Relaxed point defects in InZr3 (I4/mmm)

Each is one defect in a periodic cell, named by the atoms that it adds and removes. Nearby atoms may have rearranged, and its site needn't be the most stable one. Unless it was free, the lattice is the bulk crystal's, which may come from another functional.

One interstitial O atom (In12OZr36), relaxed in r2SCAN with the lattice free:
49
Lattice="0 0 -9.4997 10.9208 2.1849 4.7498 -2.1849 -10.9208 -4.7499" pbc="T T T"
In 0.009 -8.733 -9.515
In 4.376 -8.73 -9.515
Zr 2.194 -6.548 -9.541
In 0.011 -4.365 -9.515
Zr 2.191 -8.725 -7.128
Zr 6.564 -8.72 -7.083
Zr 0.017 -6.551 -7.128
Zr 4.371 -6.545 -7.128
Zr 8.75 -6.535 -7.132
Zr 2.197 -4.371 -7.128
Zr 6.547 -4.38 -7.128
Zr 0.021 -2.177 -7.083
Zr 4.362 -2.195 -7.128
Zr 8.745 -2.217 -7.127
Zr 2.207 0.009 -7.132
Zr 6.524 0.004 -7.127
Zr 8.747 0.005 -4.913
In -2.173 -10.914 -4.762
Zr 0.01 -8.732 -4.781
Zr 4.388 -8.742 -4.785
In 2.194 -6.548 -4.764
In 6.565 -6.548 -4.764
Zr -0.001 -4.353 -4.785
Zr 4.378 -4.364 -4.781
Zr 8.747 -4.356 -4.766
In 2.194 -2.176 -4.764
In 6.56 -2.181 -4.762
Zr 0.003 -0.002 -4.784
Zr 4.386 0.006 -4.766
O 8.747 0.005 -2.771
Zr 2.185 -8.719 -2.389
Zr 6.563 -8.694 -2.377
Zr 0.023 -6.556 -2.389
Zr 4.365 -6.539 -2.389
Zr 8.761 -6.531 -2.378
Zr 2.202 -4.377 -2.389
Zr 6.558 -4.376 -2.382
Zr 0.048 -2.178 -2.377
Zr 4.366 -2.184 -2.382
Zr 2.211 0.02 -2.378
Zr 8.744 -2.19 -2.333
Zr 6.551 0.002 -2.333
Zr 6.561 -6.555 -0.016
In 4.379 -4.363 -0.015
In 8.743 -4.363 -0.014
Zr 2.187 -2.18 -0.016
Zr 6.569 -2.173 -0.034
In 4.379 0.001 -0.014
In 8.747 0.005 0.155
